Relaxed structures from a DFT study of Al on Os's site paired with one Os vacancy in OsAl (Pm-3m)

They can include metastable forms and reference structures, such as a clean host or a free molecule. Learned potentials proposed many of the starting structures, and made any amorphous part.

A periodic cell (Al55Os52), relaxed in r2SCAN:
107
Lattice="8.993 8.993 0 8.993 0 8.993 8.993 -8.993 0" pbc="T T T"
Al 6.002 -3 0.001
Al 9.001 -3.004 0.014
Al 11.978 -3.01 0.002
Al 5.987 0.01 0.011
Al 11.988 0.004 0.004
Al 14.993 0.005 0.005
Al 5.987 2.985 0.011
Al 11.988 2.991 0.004
Al 14.993 2.99 0.005
Al 6.002 5.995 0.001
Al 9.001 6 0.014
Al 11.978 6.005 0.002
Al 10.321 -7.495 1.498
Os 10.507 -4.607 1.498
Os 7.494 -4.491 1.498
Os 13.5 -4.488 1.498
Os 4.507 -1.51 1.498
Os 7.484 -1.476 1.498
Os 10.495 -1.5 1.498
Os 13.484 -1.494 1.498
Os 16.487 -1.507 1.498
Os 7.539 1.498 1.498
Os 10.492 1.497 1.498
Os 13.478 1.498 1.498
Os 16.556 1.498 1.498
Os 7.484 4.471 1.498
Os 10.495 4.495 1.498
Os 13.484 4.489 1.498
Os 10.507 7.602 1.498
Al 12.059 -5.946 3.048
Al 6.002 -3 2.995
Al 9.001 -3.004 2.982
Al 11.979 -3.01 2.994
Al 14.995 -2.997 2.995
Al 5.987 0.01 2.985
Al 9.005 -0.012 3.008
Al 11.988 0.004 2.992
Al 14.993 0.005 2.99
Al 5.987 2.985 2.985
Al 9.005 3.007 3.008
Al 11.988 2.991 2.992
Al 14.993 2.99 2.991
Al 9.001 6 2.982
Al 11.978 6.005 2.994
Al 12.059 8.941 3.048
Al 17.902 -0.079 3.075
Al 17.901 3.074 3.075
Os 19.5 1.498 4.387
Os 13.5 -7.495 4.505
Os 10.493 -4.494 4.5
Os 13.509 -4.491 4.502
Os 16.49 -4.495 4.498
Os 7.497 -1.503 4.498
Os 10.495 -1.5 4.495
Os 13.484 -1.493 4.489
Os 16.466 -1.53 4.525
Os 19.487 -1.504 4.499
Os 7.484 1.498 4.471
Os 10.495 1.498 4.496
Os 13.484 1.498 4.49
Os 16.487 1.498 4.503
Os 10.495 4.495 4.495
Os 13.484 4.489 4.489
Os 16.466 4.525 4.525
Os 13.509 7.486 4.502
Al 14.995 -5.998 5.996
Al 9.009 -2.999 5.995
Al 11.996 -2.999 5.995
Al 14.964 -2.999 5.995
Al 18.003 -2.999 5.994
Al 6.002 0 5.996
Al 9 0.014 6
Al 11.978 0.001 6.006
Al 14.995 0 5.993
Al 17.993 0.014 5.989
Al 20.971 0.001 5.983
Al 9 2.982 6
Al 11.978 2.994 6.006
Al 14.995 2.995 5.993
Al 17.993 2.981 5.989
Al 20.971 2.994 5.983
Al 11.996 5.994 5.994
Al 14.964 5.994 5.995
Os 16.487 -7.495 7.486
Os 13.484 -4.505 7.5
Os 16.466 -4.468 7.464
Os 19.486 -4.494 7.489
Os 10.493 -1.504 7.49
Os 13.508 -1.507 7.487
Os 16.49 -1.503 7.491
Os 19.488 -1.5 7.494
Os 22.477 -1.493 7.5
Os 13.5 1.497 7.484
Os 16.477 1.497 7.518
Os 19.488 1.498 7.493
Os 22.477 1.498 7.5
Os 13.508 4.502 7.487
Os 16.49 4.498 7.491
Os 19.488 4.495 7.494
Os 16.466 7.463 7.464
Os 10.507 1.498 7.602
Al 17.902 -5.919 8.914
Al 12.059 -0.052 8.941
Al 12.059 3.047 8.941
Al 17.902 8.914 8.914
Al 17.998 -0.012 8.981
Al 17.998 3.007 8.981

A periodic cell (Al55Os52), relaxed in r2SCAN:
107
Lattice="8.993 8.993 0 8.993 0 8.993 8.993 -8.993 0" pbc="T T T"
Al 9 -3.013 0.013
Al 14.984 -2.995 0.007
Al 8.999 0.015 0.013
Al 11.987 0.002 0.001
Al 5.995 2.996 0.014
Al 11.975 2.99 0.013
Al 15.002 2.989 0.013
Al 8.993 5.994 0.014
Al 10.527 -7.531 1.461
Os 10.488 -4.554 1.5
Os 7.492 -4.496 1.496
Os 13.49 -4.492 1.496
Os 4.503 -1.507 1.525
Os 7.479 -1.495 1.479
Os 10.492 -1.495 1.496
Os 13.483 -1.493 1.493
Os 16.481 -1.5 1.496
Os 4.425 1.477 1.476
Os 7.497 1.5 1.499
Os 10.484 1.505 1.504
Os 13.485 1.497 1.496
Os 16.543 1.501 1.5
Os 7.501 4.488 1.503
Os 10.489 4.492 1.499
Os 13.484 4.51 1.479
Os 10.512 7.564 1.476
Al 14.963 -6.001 2.991
Al 6.006 -3.01 2.992
Al 8.995 -2.988 2.993
Al 11.975 -3.013 2.988
Al 14.996 -3.007 2.982
Al 17.99 -2.974 2.991
Al 5.995 0.015 2.995
Al 8.994 -0.013 2.994
Al 11.975 0.015 2.989
Al 15.002 0.014 2.988
Al 8.992 2.998 2.996
Al 12.003 2.995 2.994
Al 14.977 2.994 2.993
Al 17.938 3.044 3.042
Al 11.974 5.994 2.995
Al 12.06 -5.94 3.052
Al 17.929 -0.07 3.052
Al 12.043 8.939 3.065
Os 19.481 1.501 4.438
Os 13.49 -7.496 4.5
Os 10.492 -4.497 4.495
Os 13.507 -4.458 4.534
Os 16.48 -4.491 4.5
Os 7.491 -1.496 4.497
Os 10.509 -1.495 4.509
Os 13.485 -1.496 4.456
Os 16.447 -1.517 4.534
Os 19.485 -1.501 4.5
Os 7.501 1.504 4.487
Os 10.489 1.5 4.491
Os 13.484 1.48 4.509
Os 16.485 1.497 4.496
Os 10.485 4.488 4.487
Os 13.485 4.498 4.497
Os 16.476 4.506 4.505
Os 13.507 7.475 4.519
Al 14.984 -8.985 5.997
Al 14.996 -6.01 5.985
Al 17.99 -6.001 6.017
Al 8.996 -3.011 5.981
Al 12.003 -2.977 6.015
Al 14.946 -2.957 6.035
Al 17.999 -3.007 5.985
Al 20.974 -2.995 5.997
Al 8.993 0.015 5.992
Al 12 -0.011 6.011
Al 14.966 -0.014 6.015
Al 17.993 0.015 5.979
Al 20.982 0 5.992
Al 11.974 2.996 5.993
Al 15 2.994 5.981
Al 17.988 2.994 6.004
Al 20.968 2.989 5.979
Al 14.986 5.996 5.995
Os 16.481 -7.496 7.491
Os 13.485 -4.536 7.496
Os 16.447 -4.458 7.474
Os 19.485 -4.492 7.491
Os 10.463 -1.507 7.485
Os 16.525 -1.496 7.496
Os 19.488 -1.494 7.498
Os 22.478 -1.496 7.496
Os 13.496 1.526 7.485
Os 16.472 1.48 7.497
Os 19.485 1.497 7.497
Os 22.476 1.494 7.498
Os 13.507 4.521 7.474
Os 16.484 4.498 7.496
Os 19.502 4.51 7.497
Os 16.462 7.475 7.474
Os 10.512 1.477 7.563
Al 12.132 -0.143 8.849
Al 17.929 -5.94 8.921
Al 12.043 3.066 8.938
Al 17.916 8.939 8.938
Al 12 -2.981 8.98
Al 14.966 -2.977 8.978
Al 20.982 -2.999 8.992
Al 14.97 -0.011 8.981
Al 23.982 0 8.992
Al 17.987 2.995 8.978

A periodic cell (Al55Os52), relaxed in r2SCAN:
107
Lattice="8.993 8.993 0 8.993 0 8.993 8.993 -8.993 0" pbc="T T T"
Al 9.008 -6.004 0
Al 8.985 -2.99 0.001
Al 11.989 -2.983 0
Al 14.993 -0.018 0.006
Al 2.996 0.092 0
Al 17.921 0.063 0.041
Al 2.992 2.984 0.004
Al 9.017 3.011 0.018
Al 11.969 3.013 0.02
Al 8.973 5.909 0.096
Os 11.826 5.978 0.163
Os 10.484 -7.512 1.504
Os 7.503 -4.508 1.495
Os 10.495 -4.486 1.494
Os 13.482 -4.484 1.488
Al 4.549 -1.495 1.529
Os 7.41 -1.503 1.492
Os 10.492 -1.496 1.497
Os 13.488 -1.5 1.5
Os 16.526 -1.512 1.507
Os 4.512 1.435 1.507
Os 10.497 1.45 1.492
Os 7.516 1.518 1.492
Os 13.47 1.512 1.492
Os 16.457 1.516 1.507
Os 7.444 4.474 1.513
Os 13.47 4.577 1.455
Os 10.487 7.52 1.501
Al 9.003 -6.003 2.985
Al 11.988 -6.004 2.981
Al 8.991 -2.993 2.998
Al 11.987 -2.99 3.003
Al 14.985 -2.978 3
Al 8.977 -0.016 3.012
Al 12.007 -0.015 3.019
Al 14.989 -0.008 2.981
Al 17.946 0.042 3.035
Al 5.976 2.976 2.993
Al 9.029 3.018 2.959
Al 11.97 3.011 2.972
Al 14.979 3.007 2.98
Al 11.892 5.909 3.016
Al 8.986 5.956 3.002
Al 6.068 0.065 3.057
Al 20.94 0.064 3.061
Al 15.056 5.925 3.055
Os 13.488 7.485 4.408
Os 13.489 -7.496 4.508
Os 10.494 -4.508 4.485
Os 13.51 -4.517 4.47
Os 16.5 -4.509 4.482
Os 7.489 -1.506 4.5
Os 13.508 -1.495 4.503
Os 16.479 -1.5 4.502
Os 19.474 -1.512 4.456
Os 7.497 1.548 4.491
Os 10.497 1.518 4.472
Os 13.514 1.522 4.471
Os 16.464 1.511 4.518
Os 19.474 1.516 4.524
Os 16.483 4.445 4.498
Os 10.475 4.474 4.544
Os 13.465 4.494 4.467
Os 10.496 -1.503 4.579
Al 12.064 -3.053 5.915
Al 8.931 0.065 5.921
Al 12.059 0.053 5.935
Al 17.926 5.925 5.926
Al 12.001 -5.993 5.994
Al 14.982 -5.991 5.999
Al 14.982 -3.011 6
Al 17.982 -2.978 5.996
Al 14.969 -0.011 6.013
Al 18.001 -0.009 5.992
Al 20.976 -0.018 5.989
Al 8.996 2.976 6.012
Al 12.01 2.982 6.006
Al 14.963 3.025 6.018
Al 18.002 3.007 6.003
Al 12.003 6.019 5.985
Al 14.988 5.98 5.993
Al 14.991 8.98 5.99
Al 10.46 -1.496 7.44
Os 16.474 -7.496 7.492
Os 13.479 -4.499 7.503
Os 16.511 -4.517 7.471
Os 19.494 -4.484 7.499
Os 16.478 -1.495 7.473
Os 19.482 -1.5 7.493
Os 22.491 -1.498 7.484
Os 10.482 1.435 7.476
Os 13.492 1.489 7.49
Os 16.51 1.522 7.468
Os 19.489 1.512 7.512
Os 22.48 1.5 7.494
Os 13.475 4.508 7.507
Os 16.515 4.494 7.517
Os 19.526 4.578 7.512
Os 16.573 7.485 7.494
Os 13.387 -1.556 7.595
Al 15.066 -3.053 8.918
Al 15.046 0.053 8.922
Al 14.987 -5.994 8.981
Al 17.962 -0.015 8.975
Al 21.002 -0.017 8.973
Al 14.975 2.982 8.972
Al 14.996 6.019 8.978

A periodic cell (Al55Os52), relaxed in r2SCAN:
107
Lattice="8.993 8.993 0 8.993 0 8.993 8.993 -8.993 0" pbc="T T T"
Al 6.023 -6.017 0.006
Al 3.027 -2.992 0.035
Al 5.991 -2.995 0.04
Al 9.013 -3.027 0.006
Al 12.001 -3.017 0.02
Al 15 -3.011 0.029
Al 3.108 -0.112 0.003
Al 5.989 -0.031 0.035
Al 9.01 -0.001 0.007
Al 12.002 -0.012 0.02
Al 15.006 -0.012 0.02
Al 6.011 2.983 0.007
Al 9.009 2.98 0.029
Al 11.99 2.98 0.007
Al 9.007 5.978 0.007
Al 10.519 -7.523 1.511
Os 10.505 -4.574 1.512
Os 7.488 -4.492 1.512
Os 13.5 -4.514 1.512
Os 7.539 -1.51 1.512
Os 10.506 -1.508 1.512
Os 13.497 -1.508 1.512
Os 16.503 -1.511 1.512
Os 4.446 1.504 1.512
Os 7.49 1.468 1.512
Os 10.506 1.483 1.512
Os 13.498 1.483 1.512
Os 16.563 1.484 1.512
Os 13.499 4.45 1.512
Os 7.512 4.477 1.512
Os 10.521 4.499 1.512
Os 10.486 7.544 1.512
Al 5.991 -2.995 2.984
Al 9.013 -3.027 3.018
Al 12.001 -3.017 3.004
Al 15.001 -3.011 2.995
Al 5.989 -0.031 2.989
Al 9.01 -0.001 3.016
Al 12.002 -0.012 3.004
Al 15.006 -0.012 3.004
Al 6.011 2.983 3.017
Al 9.009 2.98 2.995
Al 11.99 2.979 3.016
Al 15.016 2.976 3.018
Al 9.007 5.978 3.017
Al 12.02 6 2.989
Al 12.101 8.881 3.021
Al 12.052 -5.947 3.079
Al 17.937 -0.063 3.079
Al 17.937 3.045 3.063
Os 19.504 1.478 4.442
Os 13.501 -7.529 4.49
Os 10.501 -4.511 4.517
Os 13.521 -4.491 4.526
Os 16.508 -4.519 4.514
Os 7.488 -1.512 4.491
Os 10.508 -1.507 4.501
Os 13.499 -1.51 4.497
Os 16.48 -1.532 4.526
Os 19.519 -1.512 4.49
Os 7.511 1.484 4.507
Os 10.501 1.488 4.508
Os 13.496 1.481 4.501
Os 16.5 1.489 4.517
Os 10.505 4.478 4.507
Os 13.501 4.501 4.491
Os 16.48 4.502 4.531
Os 13.524 7.458 4.557
Al 15.008 -8.988 6.013
Al 14.983 -6.021 6.008
Al 9.018 -2.993 6.009
Al 11.984 -3.018 6.003
Al 15.011 -3.022 5.999
Al 18.011 -2.994 6.008
Al 20.977 -3.018 6.013
Al 9.011 -0.025 6.014
Al 11.992 -0.002 6.012
Al 15.008 0.005 6.003
Al 18.004 -0.025 6.002
Al 20.984 -0.002 6.004
Al 9.015 2.974 6.018
Al 12.015 2.978 6.014
Al 14.982 2.972 6.009
Al 18.008 2.975 5.999
Al 21.007 2.979 6.002
Al 15.011 5.972 6.017
Os 16.5 -7.505 7.5
Os 13.501 -4.492 7.525
Os 16.481 -4.492 7.486
Os 19.494 -4.511 7.5
Os 10.526 -1.511 7.527
Os 13.524 -1.535 7.459
Os 16.481 -1.512 7.525
Os 19.501 -1.507 7.516
Os 22.492 -1.51 7.519
Os 13.501 1.463 7.527
Os 16.503 1.485 7.51
Os 19.494 1.488 7.509
Os 22.489 1.482 7.516
Os 13.521 4.503 7.491
Os 16.507 4.475 7.503
Os 19.498 4.479 7.51
Os 16.48 7.461 7.491
Os 10.511 1.478 7.575
Al 12.052 3.046 8.937
Al 17.937 8.93 8.937
Al 17.937 -5.948 8.953

A periodic cell (Al55Os52), relaxed in r2SCAN:
107
Lattice="8.993 8.993 0 8.993 0 8.993 8.993 -8.993 0" pbc="T T T"
Al 8.995 -5.997 0.004
Al 5.994 -0.003 0.019
Al 8.995 3.002 0.001
Os 3.091 -2.799 0.093
Al 3.107 0.016 0.109
Al 17.917 0.056 0.064
Al 8.924 5.932 0.064
Os 10.508 -7.529 1.505
Os 7.39 -4.468 1.486
Os 10.491 -4.492 1.491
Os 13.485 -4.495 1.494
Os 7.52 -1.491 1.497
Os 10.493 -1.501 1.492
Os 13.484 -1.498 1.493
Os 16.48 -1.5 1.508
Os 7.468 1.482 1.499
Os 10.475 1.492 1.493
Os 16.466 1.532 1.509
Os 4.523 1.556 1.525
Os 13.477 1.569 1.486
Al 13.457 4.421 1.466
Os 7.477 4.473 1.516
Os 10.541 4.498 1.496
Os 10.473 7.496 1.478
Al 8.996 -5.982 2.971
Al 11.967 -5.986 2.999
Al 15.002 -5.982 3.011
Al 8.993 -3.012 3.005
Al 11.99 -2.996 2.994
Al 14.98 -2.998 2.989
Al 6.046 -2.928 3.048
Al 3.017 -0.002 2.996
Al 5.982 -0.035 2.984
Al 9.002 0 3.009
Al 11.99 0.001 2.995
Al 14.982 0.009 2.99
Al 17.951 0.026 3.01
Al 11.909 2.932 3.048
Al 8.993 2.983 2.991
Al 15.034 2.954 3.043
Al 8.98 5.978 3
Al 11.972 6.071 3.008
Os 13.478 4.525 4.392
Os 13.49 -7.511 4.47
Os 10.493 -4.504 4.498
Os 13.507 -4.52 4.479
Os 16.494 -4.501 4.502
Os 7.504 -1.491 4.506
Os 13.499 -1.5 4.489
Os 16.486 -1.508 4.495
Os 19.478 -1.486 4.478
Os 7.48 1.51 4.481
Os 10.473 1.483 4.518
Os 13.5 1.532 4.475
Os 16.51 1.509 4.519
Os 19.478 1.503 4.497
Os 10.485 4.501 4.482
Os 16.474 4.479 4.483
Os 13.488 7.502 4.522
Os 10.501 -1.511 4.564
Al 12.055 -3.061 5.926
Al 8.941 0.038 5.942
Al 12.056 0.056 5.926
Al 11.992 -5.991 5.997
Al 14.983 -6.01 5.995
Al 14.991 -3.015 5.982
Al 17.994 -2.992 6.002
Al 6.007 0 6.004
Al 15.001 0.025 5.96
Al 17.98 -0.022 5.989
Al 20.97 0.005 5.994
Al 9.006 2.995 6.008
Al 11.996 2.996 5.997
Al 14.963 3.011 5.998
Al 18.002 3.03 6.01
Al 17.942 5.923 5.951
Al 11.977 5.984 5.99
Al 14.996 5.98 5.995
Os 16.509 -7.51 7.475
Os 13.487 -4.495 7.543
Os 16.473 -4.491 7.487
Os 19.481 -4.501 7.49
Al 10.485 -1.487 7.486
Os 13.469 -1.497 7.475
Os 16.469 -1.486 7.487
Os 19.482 -1.494 7.491
Os 22.476 -1.501 7.495
Os 10.506 1.402 7.508
Os 13.496 1.464 7.51
Os 16.488 1.503 7.487
Os 19.453 1.484 7.462
Os 22.477 1.492 7.477
Os 13.482 4.502 7.493
Os 16.49 4.489 7.495
Os 16.555 7.482 7.503
Os 19.547 4.6 7.556
Al 15.039 -6.06 8.911
Al 20.911 2.917 8.92
Al 17.981 -3.009 8.979
Al 20.979 -2.998 8.988
Al 23.979 -2.996 8.992
Al 15 -2.921 8.974
Al 17.985 0.005 8.979
Al 20.981 0.003 8.99
Al 23.979 0.001 8.992
Al 11.975 2.993 8.977
Al 14.991 3.007 8.969

A periodic cell (Al55Os52), relaxed in r2SCAN:
107
Lattice="8.993 8.993 0 8.993 0 8.993 8.993 -8.993 0" pbc="T T T"
Al 9.012 -6.014 0.002
Al 8.998 -2.993 0.003
Al 11.987 -2.988 0.007
Al 14.997 -2.972 0.024
Al 8.976 -0.011 0.016
Al 12.004 -0.019 0.021
Al 2.988 2.975 0.011
Al 5.98 2.977 0.014
Os 11.776 6.05 0.054
Os 10.482 -7.607 1.498
Os 7.512 -4.516 1.492
Os 10.493 -4.495 1.498
Os 13.485 -4.499 1.488
Al 4.556 -1.536 1.46
Os 7.421 -1.502 1.494
Os 10.482 -1.493 1.503
Os 13.497 -1.489 1.506
Os 16.589 -1.497 1.499
Os 4.5 1.396 1.487
Os 7.489 1.496 1.49
Os 10.495 1.523 1.48
Os 13.497 1.498 1.492
Os 16.468 1.502 1.49
Os 7.532 4.48 1.472
Os 10.488 4.502 1.512
Os 13.495 4.53 1.482
Al 10.334 7.576 1.579
Al 12.009 -6.03 2.964
Al 8.976 -2.98 2.985
Al 12.004 -2.975 2.977
Al 14.998 -3.01 2.973
Al 8.992 0 2.996
Al 11.982 -0.009 2.987
Al 15.004 -0.006 2.989
Al 5.981 3.002 2.97
Al 8.966 2.962 3.016
Al 12.012 2.981 2.997
Al 14.995 3.007 2.993
Al 17.985 2.97 2.978
Al 15.064 5.902 3.049
Al 11.996 -8.873 3.116
Al 17.897 -3.078 3.074
Al 6.052 0.058 3.054
Al 17.89 0.108 3.104
Al 11.992 5.908 3.064
Os 10.506 -4.496 4.444
Os 19.475 -1.497 4.382
Os 13.493 7.484 4.392
Os 13.507 -7.461 4.528
Os 13.465 -4.489 4.498
Os 16.449 -4.526 4.522
Os 7.489 -1.506 4.492
Os 10.495 -1.515 4.519
Os 13.496 -1.503 4.494
Os 16.468 -1.506 4.498
Os 7.48 1.526 4.522
Os 10.504 1.49 4.486
Os 13.497 1.488 4.484
Os 16.458 1.548 4.544
Os 19.481 1.552 4.548
Os 10.484 4.472 4.492
Os 13.496 4.478 4.499
Os 16.53 4.466 4.534
Al 11.989 -5.951 6.038
Al 14.938 -5.963 6.026
Al 11.971 -3.016 6.011
Al 14.982 -3.001 6.002
Al 18.005 -2.994 5.975
Al 8.966 0.02 5.958
Al 12.012 0.001 5.977
Al 14.995 -0.003 6.003
Al 17.985 -0.017 5.966
Al 21.002 -0.032 5.958
Al 9.021 2.993 5.989
Al 11.99 3.002 5.997
Al 14.95 3.006 6.001
Al 18.053 3.053 6.049
Al 11.981 6.008 5.971
Al 14.973 6.011 5.973
Al 18.003 5.971 5.99
Al 14.974 8.967 5.998
Os 16.449 -7.466 7.462
Os 16.53 -4.519 7.469
Os 19.489 -4.492 7.497
Os 10.488 -1.485 7.498
Os 13.495 -1.513 7.526
Os 16.505 -1.504 7.473
Os 19.486 -1.498 7.494
Os 22.478 -1.508 7.49
Os 19.499 1.449 7.493
Os 10.484 1.496 7.468
Os 13.496 1.504 7.473
Os 16.53 1.539 7.462
Os 22.458 1.502 7.5
Os 13.475 4.51 7.506
Os 16.44 4.484 7.479
Os 16.524 7.469 7.476
Os 13.452 -4.422 7.567
Al 17.897 -8.914 8.91
Al 15.097 -3.055 8.934
Al 11.992 0.069 8.903
Al 15.064 0.054 8.898
Al 17.971 5.91 8.905
Al 14.982 -5.987 8.988
Al 23.991 -0.023 8.978
Al 18.002 2.994 8.966
Al 20.964 3.015 8.973

A periodic cell (Al55Os52), relaxed in r2SCAN:
107
Lattice="8.993 8.993 0 8.993 0 8.993 8.993 -8.993 0" pbc="T T T"
Al 9.005 -3.009 0.005
Al 11.991 -3.014 0.015
Al 14.977 -3.009 0.005
Al 9 0.005 0.005
Al 11.991 0.01 0.01
Al 14.982 0.005 0.005
Al 8.988 2.993 0.003
Al 11.991 2.986 0.008
Al 14.994 2.993 0.003
Al 11.991 5.98 0.038
Al 10.434 -7.593 1.4
Os 4.469 -1.392 1.442
Al 4.555 1.401 1.401
Os 10.519 7.6 1.442
Os 10.484 -4.575 1.495
Os 13.498 -4.575 1.495
Os 7.487 -4.49 1.496
Os 7.509 -1.509 1.497
Os 10.494 -1.5 1.501
Os 13.488 -1.5 1.501
Os 16.473 -1.509 1.497
Os 7.435 1.497 1.497
Os 10.493 1.505 1.505
Os 13.488 1.505 1.505
Os 16.547 1.497 1.497
Os 7.502 4.503 1.496
Os 10.486 4.488 1.503
Os 13.495 4.488 1.503
Al 5.97 -2.971 2.964
Al 9.004 -3.013 2.99
Al 11.991 -3.02 2.98
Al 14.978 -3.013 2.99
Al 8.988 0.003 2.993
Al 11.991 0.008 2.986
Al 14.994 0.003 2.993
Al 8.974 2.998 2.998
Al 11.991 2.994 2.994
Al 15.008 2.998 2.998
Al 9.019 6.022 2.964
Al 11.991 6.012 2.974
Al 11.991 -5.918 3.075
Al 15.051 -5.942 3.05
Al 6.067 -0.076 3.053
Al 17.915 -0.076 3.053
Al 17.924 3.051 3.05
Al 11.991 8.903 3.084
Os 13.498 -7.498 4.418
Os 19.477 1.495 4.418
Os 10.481 -4.479 4.514
Os 13.5 -4.478 4.514
Os 16.507 -4.463 4.53
Os 7.521 -1.536 4.522
Os 10.504 -1.49 4.49
Os 13.478 -1.49 4.49
Os 16.46 -1.536 4.522
Os 19.477 -1.513 4.501
Os 7.502 1.496 4.503
Os 10.486 1.503 4.487
Os 13.495 1.503 4.487
Os 16.48 1.497 4.503
Os 10.495 4.488 4.488
Os 13.487 4.488 4.488
Os 16.468 4.53 4.53
Os 13.498 7.48 4.501
Al 14.977 -8.988 5.984
Al 11.991 -6.013 5.973
Al 14.978 -6.003 5.98
Al 9.066 -2.958 6.035
Al 11.991 -2.988 6.005
Al 14.916 -2.958 6.035
Al 18.021 -2.999 5.994
Al 9.004 -0.002 6.004
Al 11.991 0.038 5.98
Al 14.978 -0.002 6.004
Al 17.998 0.005 5.984
Al 20.984 0.015 5.979
Al 9.019 2.964 6.022
Al 11.991 2.974 6.012
Al 14.963 2.964 6.022
Al 17.997 2.99 5.98
Al 11.991 5.995 5.995
Al 14.954 5.994 5.994
Os 16.473 -7.496 7.484
Os 13.478 -4.503 7.503
Os 16.46 -4.47 7.457
Os 19.477 -4.491 7.48
Os 16.513 -1.528 7.465
Os 19.497 -1.491 7.501
Os 22.471 -1.491 7.501
Os 16.502 1.497 7.484
Os 19.487 1.501 7.493
Os 22.481 1.501 7.493
Os 13.498 4.502 7.479
Os 16.514 4.522 7.457
Os 19.497 4.49 7.503
Os 16.462 7.465 7.465
Os 10.576 -1.431 7.562
Os 13.406 -1.431 7.561
Os 10.52 1.442 7.6
Os 13.462 1.442 7.6
Al 17.915 -5.94 8.917
Al 15.106 -0.07 8.923
Al 11.991 3.084 8.903
Al 15.059 3.053 8.917
Al 17.868 8.923 8.922
Al 14.978 -2.989 8.99
Al 17.996 6.004 8.99

A periodic cell (Al55Os52), relaxed in r2SCAN:
107
Lattice="8.993 8.993 0 8.993 0 8.993 8.993 -8.993 0" pbc="T T T"
Os 4.447 -1.552 1.449
Os 10.536 4.535 1.448
Al 13.422 4.553 1.431
Os 10.469 -7.492 1.453
Os 7.41 -4.482 1.473
Os 10.468 -4.478 1.469
Os 13.467 -4.485 1.477
Os 7.471 -1.481 1.47
Os 10.469 -1.488 1.466
Os 13.46 -1.486 1.468
Os 16.475 -1.487 1.452
Os 4.471 1.52 1.473
Os 7.458 1.524 1.476
Os 10.463 1.51 1.469
Os 16.459 1.516 1.469
Os 13.464 1.572 1.472
Os 7.462 4.512 1.472
Os 10.456 7.52 1.499
Al 8.976 -5.975 2.966
Al 11.95 -5.976 2.967
Al 14.96 -5.978 2.969
Al 8.951 -2.996 2.962
Al 11.977 -2.995 2.962
Al 14.958 -2.968 2.966
Al 6.022 -2.911 3.024
Al 2.986 0.018 2.969
Al 5.962 -0.007 2.964
Al 8.956 0.026 2.955
Al 11.978 0.031 2.962
Al 14.957 0.006 2.966
Al 17.945 0.03 2.966
Al 8.99 3.021 2.963
Al 11.893 2.96 3.024
Al 15.005 2.97 3.014
Al 8.965 5.996 2.968
Al 11.908 6.067 3.039
Os 10.467 -1.484 4.43
Os 13.464 4.511 4.412
Os 13.468 -7.469 4.46
Os 10.469 -4.462 4.483
Os 13.464 -4.481 4.464
Os 16.451 -4.485 4.459
Os 7.505 -1.464 4.507
Os 13.444 -1.486 4.483
Os 16.461 -1.486 4.47
Os 19.438 -1.463 4.493
Os 7.471 1.511 4.473
Os 10.446 1.477 4.507
Os 13.46 1.516 4.468
Os 16.468 1.507 4.477
Os 19.461 1.514 4.47
Os 10.463 4.514 4.473
Os 16.459 4.515 4.468
Os 13.46 7.512 4.474
Al 14.947 -8.968 5.958
Al 11.979 -5.978 5.966
Al 14.955 -5.973 5.991
Al 17.949 -5.964 5.958
Al 8.986 -2.968 5.987
Al 11.952 -2.969 5.984
Al 14.96 -2.996 5.966
Al 17.961 -2.989 5.97
Al 20.956 -2.981 5.966
Al 9.006 -0.023 6.008
Al 11.949 -0.004 5.988
Al 14.958 0.03 5.954
Al 17.958 0.017 5.967
Al 20.964 0.014 5.971
Al 11.978 3.022 5.953
Al 14.957 3.018 5.978
Al 17.945 3.018 5.954
Al 14.953 5.997 5.953
Os 16.498 -7.516 7.448
Os 16.484 -1.463 7.447
Os 19.437 1.491 7.447
Os 13.44 -4.458 7.536
Os 16.464 -4.478 7.465
Os 19.462 -4.475 7.471
Os 13.49 -1.473 7.457
Os 19.459 -1.485 7.468
Os 22.45 -1.488 7.471
Os 13.444 1.501 7.471
Os 16.461 1.515 7.47
Os 22.454 1.511 7.464
Os 10.467 1.555 7.469
Os 13.46 4.515 7.47
Os 16.474 4.531 7.471
Os 19.45 4.485 7.458
Os 16.421 7.508 7.469
Al 11.819 -2.836 8.821
Al 15.015 -6.033 8.895
Al 15.029 -2.926 8.911
Al 20.901 2.945 8.91
Al 17.944 -5.971 8.979
Al 20.97 -5.971 8.98
Al 17.957 -2.981 8.965
Al 20.958 -2.983 8.967
Al 23.946 -2.995 8.979
Al 8.986 -0.003 8.951
Al 11.951 0 8.953
Al 14.96 0.018 8.98
Al 17.961 0.014 8.973
Al 20.956 0.018 8.964
Al 23.946 0.031 8.979
Al 14.958 3.017 8.952
Al 17.958 3.016 8.981
Al 17.976 6.024 8.953
